Relaxed structures: P4132 Mo3Al2C(100) on Fm-3m Cu(100)

1 cell of Mo3Al2C(100) on 8 of Cu(100), with [001] along [001]; the film is strained by +4.3% and +4.3% in the plane and −3.9% along its normal. The learned potential PET-MAD placed the film on the substrate, for up to three pairs of terminations. DFT then relaxed up to 6 Å on each side of the interface, with the rest of the substrate held and the rest of the film rigid, and the same atoms of each slab alone.

The interface (14 Al, 7 C, 56 Cu and 21 Mo atoms), relaxed in r2SCAN+rVV10:
98
Lattice="5.0479 5.0479 0 -5.0479 5.0479 0 0 0 35.84" pbc="T T F"
Cu 0 2.523 6.619
Cu -2.524 5.047 6.619
Cu 0 5.047 6.619
Cu 2.524 5.047 6.619
Cu -2.524 7.571 6.619
Cu 0 7.571 6.619
Cu 2.524 7.571 6.619
Cu 0 10.095 6.619
Cu 1.261 1.261 8.337
Cu -1.263 3.784 8.337
Cu 1.261 3.784 8.337
Cu 3.785 3.785 8.337
Cu -1.263 6.308 8.337
Cu 1.261 6.308 8.337
Cu 3.785 6.308 8.337
Cu 1.261 8.832 8.337
Cu 0.001 0.001 10.115
Cu -2.523 2.525 10.115
Cu 0.001 2.525 10.115
Cu 2.525 2.525 10.115
Cu -2.523 5.049 10.115
Cu 0.001 5.049 10.115
Cu 2.525 5.049 10.115
Cu 0.001 7.573 10.115
Cu -1.262 1.262 11.869
Cu 1.262 1.262 11.869
Cu -3.786 3.786 11.869
Cu -1.262 3.786 11.869
Cu 1.262 3.786 11.869
Cu 3.786 3.786 11.869
Cu -1.262 6.31 11.869
Cu 1.262 6.31 11.869
Cu 0.019 2.549 13.607
Cu -2.526 2.555 13.631
Cu -2.521 5.032 13.628
Cu 0.013 5.038 13.612
Cu -2.524 7.558 13.649
Cu -0.012 7.592 13.609
Cu -0.013 10.07 13.603
Cu 2.52 5.051 13.659
Cu -1.202 1.328 15.318
Cu -1.273 3.808 15.44
Cu 1.253 3.767 15.402
Cu -3.835 6.205 15.352
Cu -1.214 6.24 15.367
Cu 1.217 6.408 15.357
Cu -1.22 8.813 15.426
Cu 1.226 8.864 15.464
Cu 2.582 5.25 16.895
Cu -2.552 7.336 16.931
Cu 0.003 2.469 17.193
Cu -2.616 2.673 17.183
Cu 0.124 5.033 17.167
Cu -0.118 7.466 17.367
Cu 0.009 9.945 17.466
Cu -2.389 5.033 17.562
Mo 2.325 3.778 18.8
Al 3.461 6.424 18.893
C -0.692 8.417 19.026
Al 1.131 1.341 19.186
Mo -0.473 3.947 19.358
Mo 1.295 8.518 19.592
Mo -1.3 6.626 20.109
Al 1.305 5.752 20.3
C -1.985 4.56 20.601
Mo 4.039 4.492 20.889
Al 1.321 3.224 21.16
Mo -1.704 2.445 21.308
Mo -3.495 5.268 21.808
Al 0.598 7.542 22.012
C -0.572 0.849 22.352
Mo -0.649 4.904 22.389
Al -1.848 7.537 22.706
Mo 2.289 5.441 22.92
Mo 0.339 2.373 23.491
Al -2.62 3.286 23.681
C 0.667 4.502 24.039
Mo -0.218 9.552 24.023
Al -2.585 5.737 24.394
Mo 0.284 6.644 24.543
Mo 2.313 3.566 25.095
Al 3.193 6.478 25.294
Mo -0.639 4.096 25.617
C -0.538 8.119 25.74
Al 0.594 1.463 26.028
Mo -3.497 3.786 26.238
Mo -1.643 6.514 26.761
Al 1.348 5.795 26.901
Mo 3.942 4.449 27.151
C -2.062 4.345 27.602
Mo -1.4 2.305 27.833
Al 1.259 3.295 27.767
Mo -3.828 5.583 28.367
Mo -0.575 5.214 28.592
Al 0.931 7.647 28.777
C 4.34 5.658 28.955
Mo 2.453 5.29 29.282
Al -1.796 7.614 29.269

The strained slab of P4132 Mo3Al2C(100) alone (14 Al, 7 C and 21 Mo atoms), relaxed in r2SCAN+rVV10:
42
Lattice="5.0479 5.0479 0 -5.0479 5.0479 0 0 0 24" pbc="T T F"
Al 3.222 6.574 6.641
Mo 2.47 3.755 6.751
C -0.71 8.368 7.095
Al 0.839 1.507 7.289
Mo -0.555 3.915 7.415
Mo 1.261 8.447 7.667
Al 1.287 5.761 8.208
Mo -1.418 6.592 8.175
C -2.08 4.545 8.566
Mo 3.966 4.527 8.842
Al 1.36 3.298 9.107
Mo -1.567 2.383 9.247
Mo -3.518 5.429 9.771
Al 0.602 7.546 9.982
C -0.585 0.835 10.393
Mo -0.642 4.883 10.383
Al -1.836 7.57 10.699
Mo 2.286 5.455 10.885
Mo 0.375 2.386 11.48
Al -2.595 3.295 11.633
C 0.687 4.507 12.015
Mo -0.199 9.557 11.999
Al -2.566 5.742 12.37
Mo 0.304 6.649 12.52
Mo 2.333 3.571 13.071
Al 3.213 6.483 13.271
Mo -0.619 4.101 13.593
C -0.519 8.125 13.716
Al 0.613 1.468 14.004
Mo -3.477 3.791 14.215
Mo -1.623 6.519 14.737
Al 1.367 5.801 14.877
Mo 3.962 4.454 15.127
C -2.043 4.35 15.579
Al 1.279 3.301 15.744
Mo -1.381 2.311 15.81
Mo -3.809 5.589 16.343
Mo -0.556 5.219 16.568
Al 0.95 7.652 16.753
C 4.36 5.663 16.932
Al -1.776 7.62 17.245
Mo 2.473 5.295 17.259

The interface (14 Al, 7 C, 56 Cu and 21 Mo atoms), relaxed in r2SCAN+rVV10:
98
Lattice="5.0479 5.0479 0 -5.0479 5.0479 0 0 0 35.84" pbc="T T F"
Cu 0 2.523 6.579
Cu -2.524 5.047 6.579
Cu 0 5.047 6.579
Cu 2.524 5.047 6.579
Cu -2.524 7.571 6.579
Cu 0 7.571 6.579
Cu 2.524 7.571 6.579
Cu 0 10.095 6.579
Cu 1.261 1.261 8.297
Cu -1.263 3.784 8.297
Cu 1.261 3.784 8.297
Cu 3.785 3.785 8.297
Cu -1.263 6.308 8.297
Cu 1.261 6.308 8.297
Cu 3.785 6.308 8.297
Cu 1.261 8.832 8.297
Cu 0.001 0.001 10.075
Cu -2.523 2.525 10.075
Cu 0.001 2.525 10.075
Cu 2.525 2.525 10.075
Cu -2.523 5.049 10.075
Cu 0.001 5.049 10.075
Cu 2.525 5.049 10.075
Cu 0.001 7.573 10.075
Cu -1.262 1.262 11.829
Cu 1.262 1.262 11.829
Cu -3.786 3.786 11.829
Cu -1.262 3.786 11.829
Cu 1.262 3.786 11.829
Cu 3.786 3.786 11.829
Cu -1.262 6.31 11.829
Cu 1.262 6.31 11.829
Cu -2.509 2.531 13.571
Cu 0.019 2.516 13.623
Cu -5.045 5.046 13.611
Cu 2.519 5.04 13.553
Cu -2.511 5.068 13.58
Cu 0.001 5.066 13.592
Cu -2.536 7.554 13.573
Cu -0.01 7.57 13.599
Cu 3.704 3.735 15.342
Cu -3.746 3.776 15.327
Cu -1.255 3.844 15.332
Cu 1.285 6.327 15.338
Cu 3.707 6.275 15.317
Cu 1.307 3.838 15.361
Cu -3.689 6.291 15.395
Cu -1.25 6.336 15.436
Cu -0.016 2.469 16.869
Cu 4.958 4.959 16.92
Cu -0.029 7.648 17.129
Cu -2.495 2.576 17.154
Cu -2.45 5.018 17.207
Cu 0.156 5.093 17.156
Cu 2.414 2.704 17.415
Cu 2.579 5.25 17.485
C 1.086 6.602 18.402
Mo 0.779 1.006 18.887
Al -0.595 3.536 18.863
Mo -1.139 6.369 19.142
Al 3.859 4.117 19.331
Mo 1.511 8.362 19.513
C -2.828 5.417 20.132
Mo 1.21 5.511 20.186
Al -1.199 1.57 20.474
Mo 1.791 2.63 20.545
Mo -1.325 4.517 21.224
Al -0.42 7.572 21.337
C 0.79 4.131 21.761
Mo -4.222 5.068 21.801
Al 2.017 7.45 22.05
Mo 2.937 4.535 22.227
Mo -0.163 2.554 22.857
Al -2.281 6.698 22.979
Mo 0.387 5.499 23.367
C 4.517 5.476 23.386
Al -2.328 4.23 23.739
Mo -0.141 8.388 23.901
Mo 2.878 6.453 24.441
Al 2.007 3.536 24.614
Mo 0.778 0.817 24.998
C 0.738 6.857 25.079
Al -0.463 3.52 25.359
Mo -1.367 6.275 25.564
Mo -3.218 3.415 26.11
Al 3.881 4.111 26.292
Mo 1.225 5.455 26.578
C -2.853 5.616 26.836
Al -1.214 1.583 26.99
Mo 1.446 2.627 27.097
Mo -1.127 4.496 27.774
Mo -4.33 4.983 28.038
Al -0.331 7.396 28.104
C 0.841 4.301 28.448
Mo 2.814 4.523 28.671
Al 2.283 7.58 28.808
Mo 0.133 2.377 29.155
Al -2.438 6.414 29.317

The strained slab of P4132 Mo3Al2C(100) alone (14 Al, 7 C and 21 Mo atoms), relaxed in r2SCAN+rVV10:
42
Lattice="5.0479 5.0479 0 -5.0479 5.0479 0 0 0 24" pbc="T T F"
Mo 0.685 0.814 6.711
Al -0.146 3.534 6.892
Mo -1.268 6.024 7.039
C 0.309 7.219 7.201
Al -1.075 9.015 7.311
Mo -3.277 3.479 7.543
C -2.992 5.509 8.09
Mo 1.274 5.572 8.197
Al -1.189 1.505 8.316
Mo 1.914 2.524 8.526
Mo -1.336 4.683 9.209
Al -0.369 7.474 9.313
C 0.811 4.122 9.591
Mo -4.215 5.079 9.778
Al 2.127 7.464 10.001
Mo 2.974 4.484 10.156
Mo -0.07 2.586 10.76
Al -2.234 6.718 10.98
Mo 0.449 5.525 11.294
C 4.521 5.507 11.338
Al -2.277 4.244 11.692
Mo -0.09 8.402 11.854
Mo 2.929 6.466 12.394
Al 2.057 3.549 12.568
Mo 0.828 0.83 12.951
C 0.789 6.87 13.032
Al -0.412 3.533 13.312
Mo -1.316 6.288 13.516
Mo -3.167 3.428 14.063
Al 3.931 4.124 14.244
Mo 1.275 5.468 14.531
C -2.803 5.63 14.789
Al -1.164 1.596 14.942
Mo 1.497 2.641 15.05
Mo -1.076 4.509 15.727
Mo -4.28 4.996 15.991
Al -0.28 7.41 16.057
C 0.892 4.315 16.401
Mo 2.865 4.536 16.624
Al 2.333 7.593 16.761
Mo 0.184 2.39 17.108
Al -2.387 6.428 17.27

The interface (14 Al, 7 C, 56 Cu and 21 Mo atoms), relaxed in r2SCAN+rVV10:
98
Lattice="5.0479 5.0479 0 -5.0479 5.0479 0 0 0 35.84" pbc="T T F"
Cu 0 2.523 6.675
Cu -2.524 5.047 6.675
Cu 0 5.047 6.675
Cu 2.524 5.047 6.675
Cu -2.524 7.571 6.675
Cu 0 7.571 6.675
Cu 2.524 7.571 6.675
Cu 0 10.095 6.675
Cu 1.261 1.261 8.393
Cu -1.263 3.784 8.393
Cu 1.261 3.784 8.393
Cu 3.785 3.785 8.393
Cu -1.263 6.308 8.393
Cu 1.261 6.308 8.393
Cu 3.785 6.308 8.393
Cu 1.261 8.832 8.393
Cu 0.001 0.001 10.171
Cu -2.523 2.525 10.171
Cu 0.001 2.525 10.171
Cu 2.525 2.525 10.171
Cu -2.523 5.049 10.171
Cu 0.001 5.049 10.171
Cu 2.525 5.049 10.171
Cu 0.001 7.573 10.171
Cu -1.262 1.262 11.924
Cu 1.262 1.262 11.924
Cu -3.786 3.786 11.924
Cu -1.262 3.786 11.924
Cu 1.262 3.786 11.924
Cu 3.786 3.786 11.924
Cu -1.262 6.31 11.924
Cu 1.262 6.31 11.924
Cu -0.007 2.511 13.665
Cu 2.535 2.542 13.693
Cu -2.515 5.035 13.665
Cu 0.002 5.03 13.676
Cu 2.51 5.031 13.712
Cu 5.04 5.044 13.678
Cu -0.013 7.582 13.674
Cu 2.517 7.559 13.67
Cu -3.767 3.776 15.438
Cu -3.759 6.305 15.395
Cu -1.245 6.276 15.425
Cu 1.206 6.336 15.429
Cu 3.77 6.31 15.444
Cu 1.196 3.733 15.477
Cu -1.289 3.755 15.463
Cu -1.229 8.841 15.495
Cu 2.407 5.117 17.078
Cu -2.47 7.493 17.14
Cu -4.857 5.109 17.155
Cu -0.181 2.414 17.287
Cu -0.058 4.972 17.304
Cu -2.396 5.083 17.305
Cu -0.018 7.494 17.326
Cu 2.438 7.619 17.295
Al 1.276 3.43 18.797
Mo 3.787 4.189 18.934
Al -3.547 4.085 19.141
Mo 1.195 6.194 19.298
Al -0.958 4.086 19.773
C 3.132 6.027 19.795
Mo -1.783 6.786 19.808
Mo 0.107 1.231 20.18
Mo 2.38 4.326 21.042
Al 0.093 8.289 21.087
C 1.86 2.208 21.245
Mo 2.738 7.162 21.539
Al 0.033 5.766 21.696
Mo -2.905 5.115 21.817
Mo 0.288 2.937 22.468
Al 4.423 5.234 22.685
C -1.824 3.543 22.973
Mo -1.863 7.556 23.036
Al 1.936 5.279 23.456
Mo 1.05 8.161 23.571
Mo -0.935 5.066 24.154
Al -3.81 5.952 24.312
Mo -1.455 2.173 24.689
C -0.513 7.224 24.684
Al 1.231 3.377 25.048
Mo 4.023 4.289 25.178
Mo 1.033 6.194 25.781
Al -3.154 4.072 25.927
Mo -1.886 6.756 26.212
C 3.163 5.861 26.326
Al -0.658 4.122 26.706
Mo 0.233 1.228 26.78
Mo 2.324 4.274 27.537
Al 0.166 8.397 27.705
C 1.9 2.124 27.825
Mo 2.765 7.238 27.802
Mo -2.817 5.128 28.385
Al 0.074 5.808 28.543
C -1.285 3.913 28.775
Mo 0.295 2.701 28.962
Mo -1.794 7.723 29.217
Al 4.307 5.305 29.264

The strained slab of P4132 Mo3Al2C(100) alone (14 Al, 7 C and 21 Mo atoms), relaxed in r2SCAN+rVV10:
42
Lattice="5.0479 5.0479 0 -5.0479 5.0479 0 0 0 24" pbc="T T F"
Al 1.383 2.93 6.58
Mo 3.797 3.981 6.873
Al -3.336 4.233 7.237
Mo 1.154 6.308 7.368
C 3.153 5.931 7.545
Al -0.647 4.048 7.898
Mo -1.748 6.708 7.973
Mo 0.064 1.134 8.294
Mo 2.477 4.329 8.905
Al 0.108 8.353 9.061
C 1.834 2.202 9.257
Mo 2.701 7.169 9.343
Al 0.08 5.821 9.754
Mo -2.922 5.047 9.922
Mo 0.287 2.971 10.449
Al 4.415 5.189 10.695
C -1.837 3.439 10.968
Mo -1.848 7.551 11.043
Al 1.945 5.206 11.434
Mo 1.071 8.111 11.565
Mo -0.932 5.025 12.16
Al -3.807 5.911 12.318
Mo -1.452 2.131 12.695
C -0.51 7.182 12.69
Al 1.234 3.335 13.054
Mo 4.026 4.248 13.184
Mo 1.036 6.152 13.787
Al -3.151 4.031 13.933
Mo -1.883 6.715 14.218
C 3.166 5.819 14.332
Al -0.655 4.081 14.712
Mo 0.236 1.187 14.786
Mo 2.327 4.233 15.543
Al 0.169 8.356 15.711
C 1.903 2.082 15.831
Mo 2.768 7.196 15.808
Mo -2.814 5.086 16.392
Al 0.077 5.766 16.549
C -1.282 3.871 16.781
Mo 0.298 2.66 16.968
Mo -1.791 7.681 17.223
Al 4.31 5.263 17.27
